Relaxed surfaces of BaRuO4 (P21/c)

Miller indices refer to the conventional cell with roughly a = 7.3 Å, b = 7.8 Å, c = 9.1 Å, beta = 126.6°. A slab's termination, or an adsorbate's site, needn't be the most stable one. Unless it was free, the lattice is the bulk crystal's, which may come from another functional.

A (10-1) slab (16 Ba, 64 O and 16 Ru atoms), relaxed in r2SCAN:
96
Lattice="7.8258 0 0 0 15.0215 0 0 0 30.7412" pbc="T T F"
O 2.467 6.119 8.062
O 2.468 13.629 8.062
O 1.723 1.4 8.647
O 1.723 8.91 8.647
Ru 2.419 7.416 9.232
Ru 2.419 14.927 9.232
Ba 1.362 3.993 9.445
Ba 1.362 11.503 9.445
O 3.942 3.85 9.735
O 3.942 11.361 9.735
O 6.684 4.838 9.983
O 6.684 12.349 9.983
O 3.87 0.026 10.265
O 3.87 7.536 10.265
O 1.272 6.624 10.408
O 1.272 14.134 10.408
Ru 5.305 4.045 10.785
Ru 5.305 11.555 10.785
Ba 6.578 7.48 11.026
Ba 6.578 14.99 11.026
O 0.821 1.826 11.475
O 0.821 9.336 11.475
O 5.758 2.525 11.579
O 5.758 10.036 11.579
O 1.839 4.297 12.069
O 1.839 11.807 12.069
O 4.994 5.13 12.182
O 4.994 12.641 12.182
Ba 2.746 6.741 12.758
Ba 2.746 14.251 12.758
Ru 1.349 2.794 12.861
Ru 1.349 10.305 12.861
O 0.035 6.799 13.307
O 0.035 14.31 13.307
O 5.272 0.248 13.558
O 2.7 1.903 13.6
O 5.272 7.759 13.558
O 2.7 9.414 13.6
O 0.089 2.951 14.086
O 0.089 10.462 14.086
Ba 5.194 2.999 14.273
Ba 5.194 10.509 14.273
Ru 6.558 6.929 14.495
Ru 6.558 14.44 14.495
O 3.015 4.577 14.888
O 3.015 12.087 14.888
O 6.076 5.407 15.216
O 6.076 12.918 15.215
O 2.163 7.171 15.526
O 2.163 14.682 15.526
O 6.928 0.491 15.853
O 6.928 8.001 15.853
Ru 2.645 5.649 16.246
Ru 2.645 13.16 16.246
Ba 1.281 2.069 16.468
Ba 1.281 9.579 16.468
O 4.002 2.116 16.655
O 4.002 9.627 16.655
O 6.613 3.164 17.141
O 6.613 10.675 17.141
O 1.36 4.819 17.183
O 1.36 12.33 17.183
O 3.948 5.779 17.434
O 3.948 13.29 17.434
Ru 5.262 2.274 17.88
Ru 5.262 9.784 17.88
Ba 6.659 5.837 17.983
Ba 6.659 13.348 17.983
O 1.081 7.448 18.56
O 1.081 14.959 18.56
O 5.752 0.771 18.672
O 5.752 8.282 18.672
O 1.845 2.542 19.162
O 1.845 10.053 19.162
O 4.734 3.242 19.266
O 4.734 10.752 19.266
Ba 2.665 5.099 19.716
Ba 2.665 12.609 19.716
Ru 1.392 1.023 19.956
Ru 1.392 8.533 19.956
O 5.185 5.954 20.333
O 5.185 13.465 20.333
O 7.783 5.042 20.476
O 7.783 12.553 20.476
O 2.771 0.229 20.759
O 2.771 7.74 20.759
O 0.03 1.217 21.006
O 0.03 8.728 21.006
Ba 5.275 1.075 21.296
Ba 5.275 8.586 21.296
Ru 6.332 5.162 21.509
Ru 6.332 12.673 21.51
O 5.636 3.668 22.094
O 5.636 11.178 22.094
O 6.38 6.459 22.679
O 6.38 13.97 22.679

A (001) slab (24 Ba, 96 O and 24 Ru atoms), relaxed in r2SCAN:
144
Lattice="7.8258 0 0 0 14.5185 0 0 0 37.4885" pbc="T T F"
O 1.045 7.032 7.991
O 1.045 14.291 7.991
O 5.537 6.835 8.697
O 5.538 14.094 8.697
O 2.706 4.683 8.792
O 2.706 11.943 8.792
Ru 1.356 5.777 9.164
Ru 1.356 13.037 9.164
Ba 1.315 2.122 9.537
O 0.019 4.625 9.464
Ba 1.314 9.382 9.537
O 0.019 11.884 9.464
O 3.942 1.888 9.62
O 3.942 9.147 9.62
Ba 5.175 4.371 9.947
Ba 5.175 11.63 9.947
Ru 5.226 0.704 9.967
Ru 5.225 7.963 9.967
O 6.58 1.823 10.361
O 6.58 9.082 10.361
O 1.729 6.768 10.602
O 1.729 14.028 10.602
O 4.978 7.023 11.461
O 4.979 14.282 11.461
O 3.108 4.114 11.719
O 3.108 11.374 11.719
O 1.285 2.036 12.25
O 1.285 9.295 12.25
O 6.146 4.082 12.402
O 6.146 11.341 12.402
Ru 2.58 3.008 13.007
Ru 2.58 10.267 13.007
Ba 2.692 6.622 13.086
Ba 2.692 13.881 13.086
Ba 6.589 1.547 13.418
O 7.819 6.314 13.393
Ba 6.589 8.807 13.418
O 7.819 13.574 13.393
O 3.873 1.911 13.472
O 3.873 9.17 13.472
Ru 6.522 5.174 13.74
Ru 6.522 12.433 13.74
O 2.064 4.17 14.224
O 2.064 11.429 14.224
O 5.149 6.157 14.294
O 5.15 13.416 14.294
O 0.972 1.43 15.124
O 6.859 4.05 15.071
O 0.972 8.69 15.124
O 6.859 11.309 15.071
O 5.733 1.35 15.996
O 2.654 6.572 15.957
O 5.733 8.609 15.996
O 2.654 13.831 15.957
Ru 1.301 0.342 16.489
Ru 1.301 7.601 16.489
O 3.946 3.596 16.838
Ba 1.233 3.972 16.769
O 3.946 10.856 16.838
Ba 1.233 11.231 16.769
O 7.825 6.47 16.862
O 7.825 13.729 16.862
Ba 5.128 6.141 17.149
Ba 5.128 13.401 17.149
Ru 5.262 2.499 17.244
Ru 5.262 9.758 17.244
O 1.709 1.429 17.813
O 1.709 8.688 17.813
O 6.566 3.503 17.923
O 6.566 10.762 17.923
O 4.832 1.415 18.593
O 4.832 8.674 18.593
O 2.994 5.914 18.895
O 2.994 13.174 18.895
O 1.26 3.827 19.565
O 1.26 11.086 19.565
O 6.117 5.901 19.676
O 6.117 13.16 19.676
Ru 2.564 4.831 20.244
Ru 2.564 12.09 20.244
Ba 2.698 1.188 20.339
Ba 2.698 8.448 20.339
O 0.001 0.86 20.626
O 0.001 8.119 20.626
Ba 6.593 3.358 20.719
O 3.88 3.733 20.65
Ba 6.593 10.617 20.719
O 3.88 10.993 20.65
Ru 6.525 6.988 21
Ru 6.525 14.247 21
O 5.172 0.758 21.532
O 2.092 5.98 21.492
O 5.172 8.017 21.532
O 2.092 13.239 21.492
O 0.966 3.279 22.417
O 6.854 5.899 22.364
O 0.966 10.539 22.417
O 6.854 13.159 22.364
O 2.676 1.173 23.195
O 2.676 8.432 23.195
O 5.762 3.16 23.264
O 5.762 10.419 23.264
Ru 1.304 2.156 23.749
Ru 1.303 9.415 23.749
O 3.953 5.419 24.017
O 3.953 12.678 24.017
O 0.007 1.015 24.095
Ba 1.237 5.782 24.071
O 0.007 8.274 24.095
Ba 1.237 13.042 24.071
Ba 5.134 0.708 24.403
Ba 5.134 7.967 24.403
Ru 5.246 4.322 24.482
Ru 5.246 11.581 24.482
O 1.68 3.248 25.087
O 1.679 10.507 25.087
O 6.54 5.294 25.239
O 6.54 12.553 25.238
O 4.718 3.215 25.77
O 4.718 10.474 25.77
O 2.847 0.307 26.028
O 2.847 7.566 26.028
O 6.097 0.561 26.887
O 6.097 7.82 26.887
O 1.246 5.507 27.128
O 1.246 12.766 27.128
Ba 2.651 2.958 27.542
Ru 2.6 6.626 27.521
Ba 2.651 10.218 27.542
Ru 2.6 13.885 27.521
O 3.883 5.442 27.868
O 3.884 12.701 27.868
O 7.807 2.705 28.025
Ba 6.511 5.207 27.951
O 7.807 9.964 28.024
Ba 6.511 12.467 27.951
Ru 6.47 1.552 28.325
Ru 6.469 8.811 28.325
O 5.12 2.647 28.696
O 5.12 9.906 28.696
O 2.288 0.495 28.792
O 2.288 7.754 28.791
O 6.78 0.298 29.497
O 6.781 7.557 29.497

A (11-2) slab (24 Ba, 96 O and 24 Ru atoms), relaxed in r2SCAN with the first 72 atoms held:
144
Lattice="11.6495 0 0 0.3188 18.0935 0 0 0 29.9466" pbc="T T F"
O 5.018 5.311 12.135
O 11.002 14.358 12.135
O 10.292 3.818 12.252
O 4.626 12.865 12.252
O 7.992 5.685 12.521
O 2.327 14.732 12.521
O 2.167 6.006 12.707
Ru 3.845 6.54 12.669
O 8.151 15.053 12.707
Ru 9.829 15.587 12.669
O 10.843 6.526 12.84
O 5.178 15.573 12.84
O 6.153 0.182 13.18
O 0.488 9.228 13.18
O 3.179 0.702 13.313
O 9.164 9.749 13.313
Ru 1.502 0.168 13.352
Ru 7.486 9.215 13.352
O 9.004 1.023 13.499
O 3.339 10.07 13.499
O 6.704 2.89 13.768
O 1.039 11.937 13.768
O 0.328 1.397 13.885
O 6.312 10.444 13.885
Ru 7.326 1.255 13.982
Ru 1.661 10.301 13.982
Ba 0.737 4.151 14.085
Ba 6.722 13.198 14.085
O 4.467 7.166 14.194
O 10.451 16.213 14.194
O 3.676 3.717 14.27
O 9.66 12.764 14.27
O 7.495 8.013 14.663
O 1.83 17.06 14.663
Ba 6.562 5.41 14.815
Ba 0.897 14.457 14.815
Ba 10.434 8.068 15.132
Ba 4.769 17.114 15.132
O 9.501 5.465 15.284
O 3.836 14.511 15.284
O 7.336 0.714 15.676
O 1.67 9.76 15.676
O 0.88 6.312 15.752
O 6.864 15.358 15.752
Ba 10.275 0.28 15.862
Ba 4.609 9.326 15.862
Ru 3.685 3.176 15.965
Ru 9.67 12.223 15.965
O 10.684 3.034 16.062
O 5.018 12.081 16.062
O 4.307 1.541 16.179
O 10.292 10.588 16.179
O 2.008 3.408 16.447
O 7.992 12.455 16.447
O 7.832 3.729 16.633
Ru 9.51 4.263 16.595
O 2.167 12.775 16.633
Ru 3.845 13.309 16.595
O 4.859 4.249 16.766
O 10.843 13.296 16.766
O 6.153 6.951 17.106
O 0.488 15.998 17.106
O 3.179 7.472 17.239
O 9.164 16.519 17.239
Ru 1.502 6.938 17.278
Ru 7.486 15.985 17.278
O 9.004 7.793 17.425
O 3.339 16.839 17.425
O 0.72 0.613 17.694
O 6.704 9.66 17.694
O 0.328 8.167 17.811
O 6.312 17.213 17.811
O 6.911 2.088 7.696
O 1.245 11.136 7.695
Ru 6.835 1.956 9.383
O 0.354 2.482 9.385
Ru 1.169 11.003 9.382
O 6.338 11.529 9.385
O 3.145 3.549 9.649
O 9.129 12.595 9.648
O 5.474 0.952 10.025
O 11.459 9.999 10.024
O 8.159 0.983 10.121
Ru 1.455 3.642 10.116
O 2.494 10.03 10.12
Ru 7.439 12.688 10.116
O 0.834 5.282 10.179
O 6.819 14.329 10.179
O 6.592 3.513 10.253
O 9.442 5.956 10.33
O 0.926 12.56 10.252
O 3.776 15.003 10.33
Ba 6.751 6.121 10.352
Ba 1.086 15.168 10.352
Ba 0.976 7.781 10.942
Ba 6.96 16.827 10.942
Ba 10.513 1.344 11.273
O 3.905 7.71 11.327
Ba 4.847 10.391 11.273
O 9.889 16.756 11.327
O 1.6 2.967 11.804
O 6.881 8.528 11.83
O 7.584 12.013 11.804
O 1.216 17.575 11.83
Ba 4.398 2.64 11.852
Ba 10.382 11.686 11.851
Ru 9.696 5.459 12.002
Ru 4.031 14.506 12.002
Ru 7.3 8.019 17.945
Ru 1.635 17.066 17.945
O 9.412 1.464 18.142
Ba 6.614 1.791 18.095
O 10.115 4.95 18.116
O 3.747 10.511 18.142
Ba 0.949 10.838 18.095
O 4.45 13.996 18.116
O 1.442 5.768 18.62
O 7.426 14.815 18.62
Ba 0.499 3.087 18.673
Ba 6.483 12.134 18.674
Ba 4.371 5.697 19.004
Ba 10.355 14.744 19.004
Ba 10.245 7.356 19.595
O 7.554 7.522 19.616
Ba 4.579 16.403 19.595
O 1.889 16.568 19.616
O 4.42 0.918 19.694
O 10.404 9.964 19.694
Ru 9.557 0.789 19.83
O 2.852 3.448 19.825
O 4.512 8.196 19.767
Ru 3.891 9.837 19.831
O 8.836 12.494 19.827
O 10.497 17.242 19.767
O 5.538 3.479 19.922
O 11.522 12.525 19.922
O 7.867 0.882 20.298
O 2.202 9.93 20.298
O 10.658 1.948 20.562
Ru 4.177 2.475 20.564
O 4.992 10.996 20.562
Ru 10.161 11.521 20.565
O 4.101 2.343 22.251
O 10.086 11.389 22.251

A (121) slab (32 Ba, 128 O and 32 Ru atoms), relaxed in r2SCAN:
192
Lattice="16.4933 0 0 -5.8408 18.8982 0 0 0 28.6608" pbc="T T F"
O 8.851 6.225 8.016
O -2.317 15.674 8.016
Ba 11.156 5.032 8.738
Ba -0.011 14.481 8.738
O 12.495 7.413 9.02
O 1.328 16.862 9.02
O 10.965 2.446 9.059
O -0.202 11.895 9.059
O 8.267 1.313 9.297
O 6.357 5.169 9.326
O -2.9 10.761 9.297
O 11.683 14.619 9.326
Ru 7.945 5.927 9.483
Ru -3.222 15.377 9.483
Ru 9.892 1.389 9.955
Ru -1.274 10.838 9.956
O 13.265 4.629 10.08
Ba -1.453 6.664 10.105
O 2.098 14.077 10.08
Ba 3.873 16.113 10.104
O 8.905 4.639 10.302
O -2.263 14.088 10.302
O 14.492 2.012 10.424
O 2.428 8.086 10.431
O -0.67 9.221 10.374
O 3.325 11.461 10.425
O 7.754 17.535 10.431
O 4.656 18.67 10.373
O 7.639 7.36 10.481
O -3.528 16.809 10.481
Ru 11.867 8.021 10.578
Ru 0.7 17.47 10.578
O 5.615 0.058 10.657
O 10.942 9.508 10.657
Ba 4.915 7.092 10.944
Ba 10.241 16.542 10.945
Ba 6.771 2.749 11.035
O 10.763 6.683 11.018
Ba 12.097 12.198 11.035
O -0.403 16.131 11.018
Ru 14.088 3.454 11.225
Ru 2.922 12.903 11.225
O 9.549 2.096 11.582
O 4.702 4.527 11.578
O -1.051 4.582 11.557
O 13.284 7.933 11.637
O -1.618 11.545 11.583
O 4.275 14.031 11.557
O 10.029 13.977 11.579
O 2.117 17.382 11.637
O 1.961 3.498 11.841
O 7.288 12.949 11.841
O 5.88 9.438 11.881
O -5.288 18.888 11.88
Ru 1.705 8.015 12.021
Ru 7.031 17.464 12.022
O 0.196 7.06 12.14
O 5.523 16.51 12.14
Ba 8.667 8.96 12.376
Ba -2.501 18.409 12.376
O 12.903 3.303 12.548
O 1.736 12.751 12.548
Ru 3.53 3.621 12.558
Ru 8.856 13.071 12.558
O 4.358 2.041 12.74
Ba 10.462 4.444 12.687
O 9.684 11.491 12.74
Ba -0.705 13.893 12.687
O 12.587 0.065 12.894
O 2.883 6.967 12.88
O 1.421 9.514 12.895
O 8.21 16.416 12.88
O 7.221 1.094 13.062
O 7.675 4.296 13.1
O 12.547 10.544 13.062
O -3.492 13.746 13.1
O -0.689 2.312 13.309
O 6.178 6.793 13.259
Ba -1.432 9.333 13.316
O 4.637 11.761 13.309
O -4.988 16.244 13.259
Ba 3.895 18.782 13.315
Ru 0.176 0.776 13.426
Ru 5.503 10.224 13.426
Ba 0.347 4.822 13.828
Ba 5.673 14.271 13.828
Ru 7.379 5.744 14.049
O 8.87 6.742 14.011
Ru -3.788 15.193 14.049
O -2.297 16.191 14.011
O 1.799 0.892 14.161
O 3.3 4.251 14.217
O 7.125 10.34 14.161
O 8.626 13.7 14.217
O -1.768 6.79 14.261
O 3.558 16.239 14.262
O 10.517 2.331 14.444
O 4.418 9.241 14.4
O -0.65 11.781 14.444
O 9.744 18.69 14.399
O 12.017 5.691 14.5
O 0.851 15.14 14.5
Ru 6.437 0.838 14.612
Ru 11.764 10.288 14.612
O -0.895 18.739 14.65
O 10.273 9.29 14.65
Ba 13.47 1.76 14.833
Ba 2.303 11.21 14.833
Ru 13.64 5.807 15.235
Ru 2.473 15.256 15.235
Ba 4.081 6.698 15.345
Ba 9.407 16.148 15.346
O 14.505 4.271 15.351
O 12.965 9.238 15.402
O 3.339 13.72 15.351
O 1.797 18.686 15.402
O 6.141 2.286 15.561
O 6.595 5.488 15.598
O 11.467 11.736 15.561
O -4.572 14.937 15.599
O 1.229 6.518 15.766
O -0.234 9.064 15.781
O 6.555 15.967 15.766
O 5.092 18.514 15.781
O 9.458 4.541 15.921
O -1.709 13.99 15.921
Ba 3.354 2.139 15.974
Ba 8.681 11.588 15.974
Ru 10.286 2.961 16.102
O 0.914 3.28 16.113
Ru -0.881 12.41 16.103
O 6.24 12.729 16.113
Ba 10.476 7.071 16.285
Ba -0.691 16.521 16.284
O 2.453 8.971 16.521
O 7.779 18.42 16.521
Ru 0.945 8.016 16.639
Ru 6.271 17.466 16.639
O 11.855 3.083 16.82
O 13.263 6.593 16.78
O 0.688 12.534 16.82
O 2.096 16.042 16.781
O 5.859 8.098 17.024
O -5.308 17.548 17.024
O 14.868 2.001 17.104
O 9.114 2.055 17.082
O 4.268 4.486 17.078
O 3.7 11.45 17.104
O -2.052 11.505 17.083
O 9.594 13.936 17.079
Ru -0.272 3.128 17.436
Ru 5.054 12.577 17.436
Ba 7.045 3.834 17.626
O 8.379 9.349 17.642
Ba 12.372 13.283 17.626
O -2.788 18.799 17.643
Ba -2.265 8.939 17.717
Ba 3.061 18.388 17.716
O 8.201 6.524 18.004
O -2.966 15.974 18.004
Ru 7.275 8.01 18.083
Ru -3.892 17.46 18.082
O -0.676 4.571 18.236
O 0.222 7.946 18.23
O 11.504 8.672 18.18
O 4.651 14.02 18.237
O 5.548 17.395 18.23
O 0.337 18.121 18.179
O 3.319 6.81 18.287
O 8.646 16.259 18.288
O 4.912 1.944 18.359
O 10.238 11.393 18.359
O 0.551 1.954 18.581
Ba 4.103 9.368 18.556
O 5.877 11.403 18.581
Ba 9.429 18.817 18.556
Ru 3.924 5.194 18.705
Ru 9.25 14.643 18.706
Ru 5.871 0.655 19.178
Ru 11.197 10.104 19.178
O 7.46 1.413 19.335
O 12.786 10.862 19.335
O 5.55 5.271 19.363
O 10.876 14.719 19.364
O 2.852 4.137 19.602
O 6.648 8.619 19.641
O 8.178 13.585 19.602
O -4.519 18.068 19.641
Ba 2.661 1.551 19.923
Ba 7.987 11 19.923
O 4.966 0.357 20.645
O 10.292 9.807 20.645
